Relaxed crystal structures

MnGa2GeN4 (I-42m), relaxed in r2SCAN+rVV10:
{"group": "I-42m", "cell": {"a": 4.578, "c": 8.826}, "sites": [["Mn", "2a", 0, 0, 0], ["Ge", "2b", 0, 0, 0.5], ["Ga", "4d", 0, 0.5, 0.25], ["N", "8i", 0.2703, 0.2703, 0.1269]]}

FeGaN2 (I-42d), relaxed in r2SCAN+rVV10:
{"group": "I-42d", "cell": {"a": 4.497, "c": 8.89}, "sites": [["Fe", "4a", 0, 0, 0], ["Ga", "4b", 0, 0, 0.5], ["N", "8d", 0.2495, 0.25, 0.125]]}

ZnGa2ON2 (P3m1), relaxed in r2SCAN+rVV10:
{"group": "P3m1", "cell": {"a": 3.184, "c": 15.626}, "sites": [["N", "1b", "1/3", "2/3", 0], ["Ga", "1c", "2/3", "1/3", 0.0373], ["N", "1c", "2/3", "1/3", 0.1647], ["Ga", "1b", "1/3", "2/3", 0.2022], ["N", "1b", "1/3", "2/3", 0.3294], ["Ga", "1c", "2/3", "1/3", 0.367], ["N", "1c", "2/3", "1/3", 0.4943], ["Ga", "1b", "1/3", "2/3", 0.5309], ["O", "1b", "1/3", "2/3", 0.6525], ["Zn", "1c", "2/3", "1/3", 0.7022], ["O", "1c", "2/3", "1/3", 0.8235], ["Zn", "1b", "1/3", "2/3", 0.8745]]}

InGa2N3 (Cc), relaxed in r2SCAN+rVV10:
{"group": "Cc", "cell": {"a": 5.687, "b": 9.894, "c": 5.664, "beta": 109.03}, "sites": [["In", "4a", 0, 0.087, 0], ["Ga", "4a", -0.0008, 0.4173, 0.002], ["Ga", "4a", 0.0015, 0.7454, 0.0024], ["N", "4a", 0.1411, 0.0967, 0.3968], ["N", "4a", 0.1008, 0.4185, 0.3676], ["N", "4a", 0.1367, 0.7353, 0.3699]]}
